Relaxed structures from a DFT study of the reaction O-Zr(NMe2)3* + H → O-Zr(NMe2)2(NMeCH2)* + H2 (hydrogen abstraction by a radical; following O-H* + Zr(NMe2)4 → O-Zr(NMe2)3* + HNMe2; the grafted Zr is bonded to one O and one OH of the surface) on α-cristobalite SiO2(101) with 4.9 single silanols per nm²

They can include metastable forms and reference structures, such as a clean host or a free molecule. Learned potentials proposed many of the starting structures, and made any amorphous part.

A slab (C6H32N3O64Si32Zr, net moment 1 μB), relaxed in r2SCAN+rVV10 with the first 40 atoms held:
138
Lattice="12.8567 0 0 -2.0524 12.6918 0 0 0 27.5" pbc="T T F"
H 7.08 2.814 6
H 3.353 5.987 6
H -0.375 9.16 6
H 8.755 12.333 6
H 1.73 0.184 6.474
H 10.859 3.357 6.474
H 7.132 6.53 6.474
H 3.405 9.703 6.474
O 5.86 1.102 7.332
O 2.133 4.275 7.332
O 11.262 7.448 7.332
O 7.535 10.621 7.332
Si 6.589 2.542 7.355
Si 2.862 5.715 7.355
Si -0.866 8.888 7.355
Si 8.264 12.061 7.355
Si 2.254 0.295 7.843
O 9.267 0.518 7.773
Si 11.383 3.467 7.843
O 5.539 3.691 7.773
Si 7.656 6.64 7.843
O 1.812 6.864 7.773
Si 3.929 9.813 7.843
O 10.941 10.037 7.773
O 0 2.816 7.898
O 9.129 5.989 7.898
O 5.402 9.162 7.898
O 1.675 12.335 7.898
Si 5.232 0.017 8.345
O 2.383 1.84 8.29
Si 1.505 3.19 8.345
O 11.512 5.013 8.29
Si 10.634 6.363 8.345
O 7.785 8.186 8.29
Si 6.907 9.536 8.345
O 4.058 11.358 8.29
O 7.806 2.577 8.414
O 4.078 5.75 8.414
O 0.351 8.923 8.414
O 9.481 12.096 8.414
Si 9.1 1.72 8.844
Si 5.381 4.894 8.85
O 10.409 2.668 8.867
O 6.681 5.852 8.861
Si 1.65 8.066 8.856
O 2.956 9.017 8.863
Si 10.778 11.238 8.853
O -0.775 12.191 8.865
O 5.306 0.665 9.809
O 10.664 6.992 9.829
O 6.894 10.188 9.827
O 1.543 3.752 9.867
O 8.86 1.142 10.335
O 5.211 4.328 10.346
O 1.456 7.504 10.358
O 10.545 10.68 10.352
O 1.742 11.684 11.138
Si 4.545 0.423 11.203
O 9.232 5.284 11.226
O 5.488 8.488 11.241
O 0.053 2.138 11.325
Si 0.925 3.511 11.341
Si 10.004 6.708 11.267
Si 6.256 9.909 11.279
O 3.562 1.659 11.472
O 8.969 7.897 11.617
O -0.052 4.765 11.657
O 5.211 11.078 11.695
Si 9.353 1.32 11.859
Si 5.656 4.526 11.889
Si 1.928 7.744 11.893
Si 11.054 10.838 11.881
O 10.805 0.645 12.048
O -0.321 10.245 12.042
O 7.138 3.921 12.145
O 3.393 7.112 12.137
O 9.503 2.871 12.279
O 5.772 6.09 12.288
O 2.048 9.306 12.262
Si 1.213 10.699 12.337
O -1.735 12.39 12.345
O 5.698 0.45 12.363
Si 12.329 1.07 12.382
Si 8.689 4.267 12.373
O 11.161 6.712 12.396
Si 4.94 7.467 12.385
O 7.444 9.924 12.378
O 2.024 3.432 12.524
Si 8.747 9.038 12.745
Si 4.962 12.282 12.736
O 8.303 0.551 12.826
Si 3.42 2.612 12.801
O 4.6 3.741 12.8
Si -0.34 5.906 12.764
O 10.032 10.015 12.837
O 0.88 6.96 12.85
O 1.419 11.457 13.715
O 8.937 4.96 13.833
O 5.143 8.176 13.842
O 12.43 1.783 13.856
O 3.49 1.72 14.104
H 9.856 4.954 14.135
O -0.672 5.2 14.2
H 6.051 8.183 14.175
O 8.39 8.331 14.171
O 4.536 11.718 14.224
H 6.201 2.492 14.264
H 8.693 7.423 14.29
H -0.228 4.36 14.36
H 4.543 10.765 14.376
H 11.89 1.386 14.543
H -0.927 11.989 14.928
Zr 4.381 0.001 15.089
C 6.422 2.337 15.31
H 2.167 1.308 15.606
H 7.166 2.96 15.796
H 0.88 10.04 15.768
N 5.73 1.412 16.003
C -0.849 12.247 15.983
N 2.331 0.478 16.178
H 0.266 0.009 16.324
H 2.211 9.006 16.28
N 2.604 11.075 16.381
C 1.692 9.953 16.49
H -0.68 11.341 16.561
H 4.228 9.839 16.899
H 4.562 11.574 16.978
C 3.797 10.819 17.162
C 6.06 1.374 17.423
H 1.257 9.859 17.499
C 2.47 0.873 17.585
H 7.122 1.15 17.585
H 3.216 1.663 17.666
H 5.47 0.618 17.941
H 5.85 2.347 17.884
H 1.52 1.233 17.996
H 2.804 0.012 18.164
H 3.599 10.792 18.246

A slab (C6H32N3O64Si32Zr, net moment 1 μB), relaxed in r2SCAN+rVV10 with the first 40 atoms held:
138
Lattice="12.8567 0 0 -2.0524 12.6918 0 0 0 27.5" pbc="T T F"
H 7.08 2.814 6
H 3.353 5.987 6
H -0.375 9.16 6
H 8.755 12.333 6
H 1.73 0.184 6.474
H 10.859 3.357 6.474
H 7.132 6.53 6.474
H 3.405 9.703 6.474
O 5.86 1.102 7.332
O 2.133 4.275 7.332
O 11.262 7.448 7.332
O 7.535 10.621 7.332
Si 6.589 2.542 7.355
Si 2.862 5.715 7.355
Si -0.866 8.888 7.355
Si 8.264 12.061 7.355
Si 2.254 0.295 7.843
O 9.267 0.518 7.773
Si 11.383 3.467 7.843
O 5.539 3.691 7.773
Si 7.656 6.64 7.843
O 1.812 6.864 7.773
Si 3.929 9.813 7.843
O 10.941 10.037 7.773
O 0 2.816 7.898
O 9.129 5.989 7.898
O 5.402 9.162 7.898
O 1.675 12.335 7.898
Si 5.232 0.017 8.345
O 2.383 1.84 8.29
Si 1.505 3.19 8.345
O 11.512 5.013 8.29
Si 10.634 6.363 8.345
O 7.785 8.186 8.29
Si 6.907 9.536 8.345
O 4.058 11.358 8.29
O 7.806 2.577 8.414
O 4.078 5.75 8.414
O 0.351 8.923 8.414
O 9.481 12.096 8.414
Si 9.102 1.719 8.848
O 10.409 2.67 8.866
Si 5.38 4.893 8.853
O 6.682 5.848 8.863
Si 1.65 8.066 8.856
O 2.955 9.018 8.862
Si 10.78 11.237 8.853
O -0.778 12.197 8.864
O 5.266 0.677 9.809
O 1.53 3.791 9.847
O 10.658 6.997 9.827
O 6.91 10.184 9.824
O 8.881 1.142 10.34
O 5.2 4.333 10.358
O 1.459 7.494 10.355
O 10.582 10.664 10.35
Si 4.568 0.415 11.234
O 9.251 5.298 11.249
O 5.504 8.482 11.238
O 1.747 11.689 11.182
O 0.045 2.177 11.306
Si 0.876 3.569 11.301
Si 10.001 6.734 11.272
Si 6.26 9.913 11.271
O 3.559 1.636 11.549
O -0.109 4.804 11.628
O 8.963 7.924 11.614
O 5.208 11.084 11.646
Si 9.375 1.315 11.87
Si 5.683 4.527 11.893
Si 1.941 7.731 11.887
Si 11.081 10.842 11.883
O 10.84 0.668 12.062
O 7.158 3.923 12.127
O 3.407 7.096 12.123
O -0.298 10.254 12.097
O 9.514 2.87 12.282
O 5.778 6.085 12.307
O 2.071 9.29 12.251
O -1.695 12.408 12.295
O 5.743 0.464 12.351
Si 12.367 1.085 12.369
Si 8.707 4.267 12.385
O 11.162 6.774 12.397
Si 4.95 7.468 12.384
O 7.439 9.946 12.378
Si 1.247 10.684 12.379
O 2.021 3.543 12.451
Si 3.383 2.713 12.744
Si 8.747 9.067 12.745
Si 4.981 12.264 12.729
O 8.34 0.514 12.82
O 4.639 3.721 12.827
Si -0.36 5.937 12.761
O 0.895 6.948 12.847
O 10.034 10.043 12.83
O -0.283 1.789 13.833
O 8.934 4.952 13.848
O 5.141 8.187 13.837
O 1.515 11.403 13.768
O 3.29 1.918 14.166
H 9.842 4.928 14.18
O -0.705 5.222 14.185
H 6.042 8.185 14.189
O 8.386 8.367 14.171
O 4.583 11.613 14.182
H 8.747 7.49 14.339
H 4.659 10.657 14.301
H -0.257 4.392 14.379
H 12.459 1.223 14.603
H 2.425 1.748 14.554
H -0.794 12.157 14.813
H 7.702 0.67 15.41
Zr 2.382 12.298 15.397
C 7.053 1.455 15.765
C -0.771 12.252 15.901
N 5.739 1.196 15.993
H 7.455 2.444 15.954
H 5.132 3.227 15.986
H 0.543 0.325 16.215
H 2.675 8.642 16.217
H 1.244 9.683 16.157
H -1.133 11.301 16.326
N 0.556 12.587 16.353
N 3.047 10.708 16.495
C 5.053 2.333 16.616
C 2.207 9.537 16.654
H 4.891 9.694 16.725
H 3.993 2.123 16.757
H 4.939 11.449 17.013
C 4.331 10.55 17.138
H 5.496 2.556 17.594
H 2.011 9.321 17.715
C 0.613 12.689 17.799
H 3.693 0.155 18.139
H 2.062 0.838 18.175
H 4.222 10.365 18.217
H 0.244 11.774 18.287

A slab (C6H32N3O64Si32Zr, net moment 1 μB), relaxed in r2SCAN+rVV10 with the first 40 atoms held:
138
Lattice="12.8567 0 0 -2.0524 12.6918 0 0 0 27.5" pbc="T T F"
H 7.08 2.814 6
H 3.353 5.987 6
H -0.375 9.16 6
H 8.755 12.333 6
H 1.73 0.184 6.474
H 10.859 3.357 6.474
H 7.132 6.53 6.474
H 3.405 9.703 6.474
O 5.86 1.102 7.332
O 2.133 4.275 7.332
O 11.262 7.448 7.332
O 7.535 10.621 7.332
Si 6.589 2.542 7.355
Si 2.862 5.715 7.355
Si -0.866 8.888 7.355
Si 8.264 12.061 7.355
Si 2.254 0.295 7.843
O 9.267 0.518 7.773
Si 11.383 3.467 7.843
O 5.539 3.691 7.773
Si 7.656 6.64 7.843
O 1.812 6.864 7.773
Si 3.929 9.813 7.843
O 10.941 10.037 7.773
O 0 2.816 7.898
O 9.129 5.989 7.898
O 5.402 9.162 7.898
O 1.675 12.335 7.898
Si 5.232 0.017 8.345
O 2.383 1.84 8.29
Si 1.505 3.19 8.345
O 11.512 5.013 8.29
Si 10.634 6.363 8.345
O 7.785 8.186 8.29
Si 6.907 9.536 8.345
O 4.058 11.358 8.29
O 7.806 2.577 8.414
O 4.078 5.75 8.414
O 0.351 8.923 8.414
O 9.481 12.096 8.414
Si 9.107 1.72 8.852
O 10.407 2.677 8.864
Si 5.378 4.893 8.856
O 6.681 5.848 8.863
Si 1.65 8.063 8.851
O 2.952 9.02 8.863
Si 10.78 11.237 8.854
O -0.776 12.195 8.863
O 5.225 0.668 9.823
O 1.514 3.845 9.814
O 10.652 7.002 9.825
O 6.93 10.187 9.82
O 1.464 7.461 10.338
O 8.932 1.145 10.356
O 5.196 4.334 10.363
O 10.588 10.664 10.352
O 0.071 2.183 11.248
O 5.464 8.521 11.218
Si 4.547 0.449 11.273
Si 0.846 3.607 11.255
O 9.191 5.352 11.255
Si 9.979 6.769 11.266
Si 6.253 9.934 11.254
O 1.708 11.729 11.252
O 3.56 1.675 11.628
O -0.182 4.812 11.582
O 8.962 7.982 11.591
O 5.222 11.134 11.59
Si 9.402 1.36 11.892
Si 5.659 4.554 11.902
Si 1.928 7.707 11.871
Si 11.075 10.871 11.886
O 3.4 7.099 12.144
O -0.319 10.25 12.129
O 10.874 0.769 12.17
O 7.127 3.94 12.166
O 2.051 9.274 12.196
O 9.492 2.925 12.273
O 5.785 6.122 12.274
O -1.669 12.44 12.256
O 5.748 0.469 12.37
Si 12.43 1.135 12.389
O 2.011 3.657 12.367
Si 8.676 4.311 12.392
O 11.134 6.795 12.399
Si 4.943 7.494 12.367
O 7.407 9.962 12.387
Si 1.23 10.659 12.392
Si -0.396 5.931 12.737
Si 8.735 9.104 12.739
Si 5.002 12.283 12.701
O 8.344 0.553 12.824
Si 3.325 2.799 12.781
O 0.874 6.928 12.826
O 10.005 10.099 12.832
O 4.607 3.788 12.861
O 5.174 8.216 13.818
O 1.549 11.272 13.824
O -0.173 1.81 13.851
O 8.915 4.986 13.859
H 6.084 8.186 14.146
O 4.655 11.548 14.14
H 0.744 1.79 14.168
O 2.955 2.105 14.187
H 9.828 4.958 14.179
O -0.738 5.202 14.154
O 8.376 8.379 14.155
H 4.89 10.611 14.227
H -0.34 4.34 14.316
H 8.758 7.51 14.32
H 6.518 2.124 14.639
H 3.529 2.178 15.01
H -0.301 12.526 15.155
H 7.376 0.779 15.41
Zr 2.546 11.689 15.526
C 6.627 1.551 15.569
H 3.468 8.091 15.88
H 1.899 8.91 15.907
N 5.357 0.969 15.996
C -0.384 12.251 16.208
H 7.005 2.234 16.336
H -1.182 11.498 16.296
C 2.87 8.845 16.409
N 3.528 10.139 16.414
C 4.495 1.897 16.523
H 5.514 9.417 16.554
N 0.878 11.739 16.705
H 1.338 0.448 16.768
H 4.889 2.871 16.806
H 5.279 11.109 17.039
H 3.623 1.526 17.05
C 4.823 10.115 17.053
H 2.687 8.483 17.431
H 4.75 9.797 18.103
C 0.775 11.307 18.082
H -0.009 10.545 18.205
H 1.721 10.885 18.423
H 0.517 12.144 18.748

A slab (C6H32N3O64Si32Zr, net moment 1 μB), relaxed in r2SCAN+rVV10 with the first 40 atoms held:
138
Lattice="12.8567 0 0 -2.0524 12.6918 0 0 0 27.5" pbc="T T F"
H 7.08 2.814 6
H 3.353 5.987 6
H -0.375 9.16 6
H 8.755 12.333 6
H 1.73 0.184 6.474
H 10.859 3.357 6.474
H 7.132 6.53 6.474
H 3.405 9.703 6.474
O 5.86 1.102 7.332
O 2.133 4.275 7.332
O 11.262 7.448 7.332
O 7.535 10.621 7.332
Si 6.589 2.542 7.355
Si 2.862 5.715 7.355
Si -0.866 8.888 7.355
Si 8.264 12.061 7.355
Si 2.254 0.295 7.843
O 9.267 0.518 7.773
Si 11.383 3.467 7.843
O 5.539 3.691 7.773
Si 7.656 6.64 7.843
O 1.812 6.864 7.773
Si 3.929 9.813 7.843
O 10.941 10.037 7.773
O 0 2.816 7.898
O 9.129 5.989 7.898
O 5.402 9.162 7.898
O 1.675 12.335 7.898
Si 5.232 0.017 8.345
O 2.383 1.84 8.29
Si 1.505 3.19 8.345
O 11.512 5.013 8.29
Si 10.634 6.363 8.345
O 7.785 8.186 8.29
Si 6.907 9.536 8.345
O 4.058 11.358 8.29
O 7.806 2.577 8.414
O 4.078 5.75 8.414
O 0.351 8.923 8.414
O 9.481 12.096 8.414
Si 9.106 1.72 8.851
O 10.407 2.676 8.864
Si 5.379 4.893 8.852
O 6.68 5.849 8.863
Si 1.651 8.063 8.851
O 2.952 9.02 8.863
Si 10.78 11.238 8.853
O -0.776 12.194 8.863
O 5.226 0.688 9.814
O 1.528 3.822 9.827
O 10.659 6.998 9.826
O 6.918 10.185 9.824
O 1.468 7.453 10.336
O 10.578 10.662 10.349
O 8.924 1.141 10.351
O 5.2 4.323 10.353
O 0.073 2.157 11.248
O 9.21 5.33 11.246
O 5.492 8.496 11.23
O 1.73 11.697 11.184
Si 4.552 0.426 11.257
Si 0.862 3.574 11.271
Si 9.994 6.748 11.268
Si 6.27 9.914 11.271
O -0.157 4.786 11.599
O 8.974 7.952 11.605
O 3.558 1.628 11.665
O 5.233 11.094 11.656
Si 9.407 1.345 11.884
Si 5.672 4.532 11.888
Si 1.944 7.691 11.867
Si 11.085 10.853 11.878
O 10.874 0.734 12.141
O 7.141 3.913 12.145
O 3.416 7.08 12.133
O -0.303 10.234 12.086
O 2.069 9.259 12.19
O 5.756 0.436 12.346
O 9.514 2.908 12.271
O 5.802 6.096 12.27
Si 1.246 10.647 12.339
O -1.661 12.419 12.266
Si 12.424 1.108 12.383
O 2.008 3.596 12.407
Si 8.688 4.29 12.382
O 11.152 6.77 12.398
Si 4.959 7.467 12.371
O 7.439 9.946 12.388
Si -0.375 5.913 12.744
Si 8.759 9.082 12.748
Si 5.011 12.276 12.729
O 8.349 0.554 12.826
Si 3.341 2.765 12.813
O 4.619 3.764 12.837
O 0.893 6.914 12.826
O 10.035 10.068 12.835
O 1.562 11.307 13.75
O 8.915 4.967 13.849
O 5.18 8.17 13.83
O -0.213 1.784 13.85
H 6.172 1.97 14.135
H 0.681 1.728 14.217
H 9.824 4.934 14.179
O -0.717 5.2 14.169
H 6.091 8.15 14.158
O 8.4 8.368 14.17
O 4.655 11.632 14.208
O 3.027 2.142 14.262
H -0.3 4.35 14.349
H 8.773 7.495 14.333
H 4.895 10.707 14.359
H 3.748 1.824 14.882
H -0.45 12.408 14.858
C 6.255 1.873 15.215
H 7.196 1.359 15.449
Zr 2.456 11.731 15.498
H 6.31 2.881 15.637
H 3.263 8.108 15.737
H 1.729 8.993 15.725
N 5.095 1.17 15.76
H -1.339 11.331 15.944
C -0.592 12.139 15.905
C 2.672 8.866 16.268
H 1.027 0.313 16.429
N 3.385 10.13 16.358
N 0.663 11.727 16.495
H 5.314 9.289 16.574
C 5.195 0.903 17.104
C 4.641 10.014 17.059
H 5.15 10.98 17.097
H 2.425 8.472 17.264
H 6.12 1.124 17.631
H 4.287 0.789 17.684
H -0.228 10.461 17.932
C 0.494 11.288 17.863
H 4.498 9.672 18.095
H 1.445 10.947 18.278
H 0.116 12.099 18.506

A slab (C6H32N3O64Si32Zr, net moment 1 μB), relaxed in r2SCAN+rVV10 with the first 40 atoms held:
138
Lattice="12.8567 0 0 -2.0524 12.6918 0 0 0 27.5" pbc="T T F"
H 7.08 2.814 6
H 3.353 5.987 6
H -0.375 9.16 6
H 8.755 12.333 6
H 1.73 0.184 6.474
H 10.859 3.357 6.474
H 7.132 6.53 6.474
H 3.405 9.703 6.474
O 5.86 1.102 7.332
O 2.133 4.275 7.332
O 11.262 7.448 7.332
O 7.535 10.621 7.332
Si 6.589 2.542 7.355
Si 2.862 5.715 7.355
Si -0.866 8.888 7.355
Si 8.264 12.061 7.355
Si 2.254 0.294 7.843
O 9.266 0.518 7.774
Si 11.383 3.467 7.843
O 5.539 3.691 7.774
Si 7.656 6.64 7.843
O 1.812 6.864 7.774
Si 3.929 9.813 7.843
O 10.942 10.037 7.774
O 0 2.816 7.898
O 9.129 5.989 7.898
O 5.402 9.162 7.898
O 1.675 12.335 7.898
Si 5.232 0.017 8.345
O 2.383 1.84 8.29
Si 1.505 3.19 8.345
O 11.512 5.013 8.29
Si 10.634 6.363 8.345
O 7.785 8.186 8.29
Si 6.907 9.536 8.345
O 4.058 11.358 8.29
O 7.806 2.577 8.414
O 4.078 5.75 8.414
O 0.351 8.923 8.414
O 9.48 12.096 8.414
Si 9.107 1.719 8.853
O 10.407 2.677 8.864
Si 5.378 4.892 8.853
O 6.679 5.849 8.863
Si 1.651 8.063 8.852
O 2.952 9.021 8.863
Si 10.779 11.238 8.852
O -0.776 12.193 8.864
O 5.229 0.684 9.814
O 1.524 3.829 9.823
O 10.658 7.001 9.825
O 6.912 10.186 9.825
O 1.474 7.46 10.34
O 10.567 10.661 10.346
O 8.941 1.142 10.356
O 5.198 4.315 10.35
O 9.2 5.341 11.245
O 5.483 8.509 11.241
O 1.73 11.706 11.2
Si 4.546 0.438 11.256
O 0.077 2.166 11.254
Si 0.86 3.587 11.269
Si 9.99 6.756 11.267
Si 6.264 9.925 11.274
O 3.551 1.644 11.642
O -0.163 4.797 11.594
O 8.972 7.964 11.601
O 5.234 11.111 11.659
Si 9.417 1.357 11.891
Si 5.668 4.526 11.886
Si 1.944 7.699 11.873
Si 11.081 10.855 11.871
O 7.139 3.911 12.142
O 3.415 7.089 12.149
O -0.309 10.227 12.066
O 10.882 0.752 12.175
O 2.066 9.267 12.202
O 9.518 2.922 12.268
O 5.8 6.094 12.252
Si 1.233 10.65 12.344
O -1.658 12.419 12.254
O 5.747 0.458 12.35
Si 12.44 1.115 12.393
O 2.01 3.621 12.399
Si 8.683 4.299 12.381
O 11.146 6.777 12.398
Si 4.963 7.466 12.376
O 7.436 9.957 12.389
Si -0.38 5.921 12.742
Si 8.755 9.09 12.745
Si 5.005 12.299 12.724
O 8.348 0.57 12.828
Si 3.332 2.769 12.805
O 4.616 3.763 12.839
O 0.888 6.923 12.827
O 10.032 10.075 12.836
O 8.908 4.977 13.847
O 5.207 8.147 13.84
O 1.508 11.305 13.766
O -0.158 1.776 13.861
H 6.124 8.133 14.148
H 0.765 1.789 14.159
O 2.999 2.126 14.236
H 9.815 4.938 14.181
O -0.72 5.206 14.167
O 8.393 8.375 14.165
O 4.619 11.676 14.206
H 8.778 7.509 14.335
H 6.302 1.611 14.427
H -0.293 4.363 14.353
H 4.984 10.818 14.457
H 3.713 1.689 14.838
H -0.284 12.503 15.077
C 6 1.883 15.436
H 5.759 2.954 15.415
Zr 2.447 11.712 15.498
H 2.093 8.962 15.601
N 4.84 1.106 15.879
H 3.677 8.243 15.905
H -1.299 11.427 16.043
H 6.862 1.754 16.104
C -0.486 12.159 16.092
C 2.931 8.936 16.311
N 3.477 10.269 16.504
H 1.226 0.323 16.685
N 0.716 11.561 16.676
H 4.046 2.729 16.988
C 4.352 1.684 17.136
H 5.423 9.674 17.077
H 2.539 8.52 17.25
C 4.589 10.304 17.422
H 3.498 1.125 17.517
H 4.965 11.325 17.533
H 5.132 1.682 17.909
C 0.539 11.013 17.896
H 4.306 9.94 18.42
H 1.385 10.561 18.393
H -0.443 10.992 18.354
